Relaxed crystal structures

LiSr2Pt (Fm-3m), relaxed in r2SCAN:
{"group": "Fm-3m", "cell": {"a": 7.571}, "sites": [["Li", "4a", 0, 0, 0], ["Pt", "4b", 0.5, 0.5, 0.5], ["Sr", "8c", 0.25, 0.25, 0.25]]}

Sr2PtAu (Fm-3m), relaxed in r2SCAN:
{"group": "Fm-3m", "cell": {"a": 7.459}, "sites": [["Au", "4a", 0, 0, 0], ["Pt", "4b", 0.5, 0.5, 0.5], ["Sr", "8c", 0.25, 0.25, 0.25]]}

Ba2PtAu (Fm-3m), relaxed in r2SCAN:
{"group": "Fm-3m", "cell": {"a": 7.795}, "sites": [["Au", "4a", 0, 0, 0], ["Pt", "4b", 0.5, 0.5, 0.5], ["Ba", "8c", 0.25, 0.25, 0.25]]}

Ba2PtHg (Fm-3m), relaxed in r2SCAN:
{"group": "Fm-3m", "cell": {"a": 7.948}, "sites": [["Hg", "4a", 0, 0, 0], ["Pt", "4b", 0.5, 0.5, 0.5], ["Ba", "8c", 0.25, 0.25, 0.25]]}

Ca2PtAu (Fm-3m), relaxed in r2SCAN:
{"group": "Fm-3m", "cell": {"a": 7.073}, "sites": [["Au", "4a", 0, 0, 0], ["Pt", "4b", 0.5, 0.5, 0.5], ["Ca", "8c", 0.25, 0.25, 0.25]]}

Ba2PtBi (Fm-3m), relaxed in r2SCAN:
{"group": "Fm-3m", "cell": {"a": 8.178}, "sites": [["Bi", "4a", 0, 0, 0], ["Pt", "4b", 0.5, 0.5, 0.5], ["Ba", "8c", 0.25, 0.25, 0.25]]}

Ca2PdPt (Fm-3m), relaxed in r2SCAN:
{"group": "Fm-3m", "cell": {"a": 6.953}, "sites": [["Pd", "4a", 0, 0, 0], ["Pt", "4b", 0.5, 0.5, 0.5], ["Ca", "8c", 0.25, 0.25, 0.25]]}

Ba2PtAg (Fm-3m), relaxed in r2SCAN:
{"group": "Fm-3m", "cell": {"a": 7.842}, "sites": [["Ag", "4a", 0, 0, 0], ["Pt", "4b", 0.5, 0.5, 0.5], ["Ba", "8c", 0.25, 0.25, 0.25]]}
